Relaxed crystal structures

Rb2HfCl6 (Fm-3m), relaxed in r2SCAN:
{"group": "Fm-3m", "cell": {"a": 10.187}, "sites": [["Rb", "8c", 0.25, 0.25, 0.25], ["Hf", "4a", 0, 0, 0], ["Cl", "24e", 0.2405, 0, 0]]}

RbLuF4 (R-3m), relaxed in r2SCAN:
{"group": "R-3m", "cell": {"a": 3.954, "c": 21.972}, "sites": [["Lu", "3a", 0, 0, 0], ["Rb", "3b", 0, 0, 0.5], ["F", "6c", 0, 0, 0.0966], ["F", "6c", 0, 0, 0.3531]]}

RbLu2OF5 (I-4m2), relaxed in r2SCAN:
{"group": "I-4m2", "cell": {"a": 3.775, "c": 18.477}, "sites": [["Rb", "2a", 0, 0, 0], ["Lu", "4e", 0, 0, 0.3219], ["O", "2c", 0, 0.5, 0.25], ["F", "2d", 0, 0.5, 0.75], ["F", "4f", 0, 0.5, 0.1065], ["F", "4f", 0, 0.5, 0.8848]]}

RbLuF4 (P4/mmm), relaxed in r2SCAN:
{"group": "P4/mmm", "cell": {"a": 3.797, "c": 6.56}, "sites": [["Rb", "1a", 0, 0, 0], ["Lu", "1d", 0.5, 0.5, 0.5], ["F", "4i", 0, 0.5, 0.3104]]}

RbLu2OF5 (P3m1), relaxed in r2SCAN:
{"group": "P3m1", "cell": {"a": 3.873, "c": 10.401}, "sites": [["Rb", "1a", 0, 0, 0], ["Lu", "1b", "1/3", "2/3", 0.3507], ["Lu", "1c", "2/3", "1/3", 0.637], ["O", "1c", "2/3", "1/3", 0.4299], ["F", "1b", "1/3", "2/3", 0.1478], ["F", "1a", 0, 0, 0.2936], ["F", "1b", "1/3", "2/3", 0.5857], ["F", "1a", 0, 0, 0.6801], ["F", "1c", "2/3", "1/3", 0.8424]]}

RbLuF4 (P21/m), relaxed in r2SCAN:
{"group": "P2_1/m", "cell": {"a": 6.02, "b": 3.547, "c": 8.153, "beta": 93.66}, "sites": [["Rb", "2e", 0.2356, 0.25, 0.4019], ["Lu", "2e", 0.7605, 0.25, 0.1061], ["F", "2e", 0.5035, 0.75, 0.1115], ["F", "2e", 0.8593, 0.75, 0.9376], ["F", "2e", 0.9293, 0.75, 0.242], ["F", "2e", 0.6613, 0.25, 0.354]]}

RbLuF4 (P21/m), relaxed in PBEsol:
{"group": "P2_1/m", "cell": {"a": 6.002, "b": 3.533, "c": 8.085, "beta": 93.87}, "sites": [["Rb", "2e", 0.2367, 0.25, 0.4023], ["Lu", "2e", 0.7604, 0.25, 0.1063], ["F", "2e", 0.5037, 0.75, 0.1112], ["F", "2e", 0.8594, 0.75, 0.9374], ["F", "2e", 0.9296, 0.75, 0.2438], ["F", "2e", 0.6603, 0.25, 0.3537]]}

RbLuF4 (R-3m), relaxed in PBEsol:
{"group": "R-3m", "cell": {"a": 3.942, "c": 21.761}, "sites": [["Lu", "3a", 0, 0, 0], ["Rb", "3b", 0, 0, 0.5], ["F", "6c", 0, 0, 0.0968], ["F", "6c", 0, 0, 0.3528]]}

RbLu2OF5 (Pm), relaxed in r2SCAN:
{"group": "Pm", "cell": {"a": 6.24, "b": 3.364, "c": 6.531, "beta": 118.79}, "sites": [["Rb", "1a", 0, 0, 0], ["Lu", "1b", 0.3293, 0.5, 0.623], ["Lu", "1a", 0.6532, 0, 0.343], ["O", "1a", 0.3605, 0, 0.4357], ["F", "1a", 0.542, 0, 0.9052], ["F", "1a", 0.0711, 0, 0.6341], ["F", "1b", 0.4157, 0.5, 0.1281], ["F", "1b", 0.8892, 0.5, 0.2987], ["F", "1b", 0.7231, 0.5, 0.6116]]}

RbYbLuF6 (I4mm), relaxed in r2SCAN:
{"group": "I4mm", "cell": {"a": 3.857, "c": 18.817}, "sites": [["Rb", "2a", 0, 0, 0], ["Lu", "2a", 0, 0, 0.6764], ["Yb", "2a", 0, 0, 0.3366], ["F", "4b", 0, 0.5, 0.1164], ["F", "4b", 0, 0.5, 0.2476], ["F", "4b", 0, 0.5, 0.3964]]}

RbHfOF3 (P21/m), relaxed in r2SCAN:
{"group": "P2_1/m", "cell": {"a": 5.775, "b": 3.348, "c": 8.213, "beta": 94.04}, "sites": [["Rb", "2e", 0.2343, 0.25, 0.3916], ["Hf", "2e", 0.7254, 0.25, 0.0982], ["O", "2e", 0.5039, 0.75, 0.1131], ["F", "2e", 0.8664, 0.75, 0.9387], ["F", "2e", 0.9248, 0.75, 0.2289], ["F", "2e", 0.6741, 0.25, 0.3479]]}
